Relaxed structures: GaAs0.3125Sb0.6875/AlAs on In0.25Ga0.75As(110)

Each layer is strained to the substrate's lattice, and an alloy is one quasirandom cell.

Bulk GaAs0.3125Sb0.6875, strained in its (110) plane (5 As, 16 Ga and 11 Sb atoms), relaxed in r2SCAN+rVV10:
32
Lattice="8.1459 0 0 0 11.52 0 0 0 8.6365" pbc="T T T"
Ga 4.086 0.051 1.083
As 2.037 4.314 1.12
As 6.113 4.29 1.104
Ga 8.136 5.642 1.092
Sb 2.031 10.045 1.11
Sb 6.115 10.046 1.117
Ga 8.131 0.111 1.204
Ga 4.089 5.687 1.176
Ga 1.945 2.92 3.143
Sb 4.079 1.49 3.222
As 8.125 1.511 3.218
Ga 6.184 2.984 3.228
As 4.096 7.077 3.223
Sb 8.135 7.101 3.235
Ga 2.145 8.526 3.233
Ga 6.012 8.556 3.227
Ga 0.006 0.139 5.271
Ga 4.163 5.748 5.291
Ga 4.067 0.089 5.401
Sb 2.035 4.279 5.38
As 6.105 4.283 5.365
Ga 8.048 5.701 5.402
Sb 2.035 10.051 5.353
Sb 6.112 10.066 5.357
Ga 2.027 8.644 7.546
Sb 4.088 1.494 7.58
Sb 8.135 1.471 7.573
Ga 6.109 3.073 7.557
Sb 4.094 7.098 7.562
Sb 8.128 7.097 7.574
Ga 6.122 8.681 7.562
Ga 2.041 3.015 7.676

A superlattice of the two layers (32 Al, 42 As, 32 Ga and 22 Sb atoms), relaxed in r2SCAN:
128
Lattice="8.1459 0 0 0 11.52 0 0 0 33.1509" pbc="T T T"
Ga 4.079 0.108 0.973
Ga 8.143 5.697 0.979
As 2.036 4.319 1.057
As 6.114 4.311 1.1
Ga 4.081 5.731 1.115
Sb 2.032 10.074 1.096
Sb 6.113 10.072 1.05
Ga 8.136 0.158 1.152
Ga 1.946 2.961 3.111
Sb 4.084 1.52 3.153
As 8.122 1.547 3.18
Ga 6.184 3.034 3.23
As 4.099 7.115 3.177
Sb 8.133 7.137 3.156
Ga 2.147 8.571 3.224
Ga 6.011 8.612 3.188
Ga 0.005 0.173 5.23
Ga 4.066 0.124 5.345
Sb 2.033 4.319 5.347
Ga 4.161 5.79 5.252
Ga 8.049 5.753 5.343
Sb 2.033 10.086 5.344
Sb 6.112 10.099 5.334
As 6.106 4.33 5.352
Sb 4.086 1.527 7.534
Sb 8.133 1.506 7.529
Ga 6.108 3.107 7.532
Sb 4.092 7.14 7.525
Sb 8.13 7.138 7.533
Ga 2.027 8.69 7.542
Ga 6.123 8.72 7.545
Ga 2.039 3.05 7.643
Ga 4.088 0.094 9.687
As 6.111 4.329 9.708
As 2.035 4.354 9.721
Ga 8.134 5.68 9.693
Sb 2.032 10.086 9.743
Sb 6.114 10.08 9.745
Ga 8.129 0.15 9.793
Ga 4.088 5.722 9.768
Sb 4.078 1.537 11.829
As 8.125 1.56 11.794
Ga 1.944 2.973 11.752
Ga 6.185 3.032 11.834
As 4.094 7.109 11.816
Sb 8.134 7.127 11.85
Ga 2.144 8.557 11.865
Ga 6.011 8.585 11.863
Ga 0.004 0.165 13.816
Ga 4.159 5.801 13.89
Ga 4.066 0.12 13.998
Sb 2.033 4.32 14.005
As 6.106 4.333 13.973
Ga 8.049 5.767 14.049
Sb 2.031 10.085 13.983
Sb 6.113 10.097 13.996
Sb 8.126 1.439 16.12
Ga 6.108 3.062 16.118
Sb 4.095 7.18 16.137
Sb 4.094 1.452 16.223
Sb 8.124 7.181 16.233
Ga 2.031 8.741 16.233
Ga 2.037 2.986 16.262
Ga 6.114 8.785 16.271
As 2.037 4.31 18.329
As 6.11 4.298 18.27
Al 4.079 5.687 18.33
As 2.036 10.066 18.302
As 6.11 10.07 18.348
Al 8.14 11.453 18.32
Al 8.14 5.676 18.385
Al 4.079 11.444 18.373
Al 6.109 2.818 20.248
As 0.003 1.416 20.282
As 4.071 1.418 20.313
Al 2.038 2.823 20.284
As 0.003 7.179 20.319
As 4.072 7.176 20.288
Al 2.037 8.587 20.273
Al 6.111 8.576 20.294
As 6.11 4.288 22.241
As 2.037 4.292 22.266
Al 0.001 5.707 22.283
Al 4.074 5.71 22.269
As 2.037 10.054 22.257
As 6.11 10.054 22.266
Al 0.001 11.474 22.27
Al 4.074 11.472 22.284
Al 6.11 2.839 24.243
Al 2.037 8.59 24.241
Al 6.111 8.591 24.246
As 0.001 1.417 24.256
As 4.074 1.419 24.257
Al 2.038 2.837 24.253
As 0 7.171 24.257
As 4.074 7.169 24.256
As 2.037 4.292 26.241
As 6.11 4.291 26.239
Al 0.001 5.713 26.237
Al 4.074 5.715 26.248
As 2.037 10.057 26.219
As 6.11 10.057 26.22
Al 0 11.476 26.243
Al 4.074 11.473 26.23
As 0 1.404 28.243
As 4.074 1.406 28.213
Al 2.038 2.822 28.22
Al 6.109 2.824 28.226
As 0 7.186 28.206
As 4.074 7.183 28.234
Al 2.037 8.604 28.205
Al 6.111 8.604 28.201
As 2.037 4.295 30.186
As 6.11 4.293 30.205
Al 0.001 5.691 30.159
Al 4.073 5.698 30.209
As 2.037 10.06 30.194
As 6.111 10.06 30.186
Al 4.074 11.479 30.205
Al 0.001 11.484 30.253
As 4.072 1.496 32.13
As 0.003 7.126 32.131
Al 2.031 8.525 32.115
Al 6.115 8.511 32.092
As 0.003 1.479 32.225
Al 2.038 2.884 32.201
Al 6.11 2.878 32.227
As 4.071 7.127 32.211
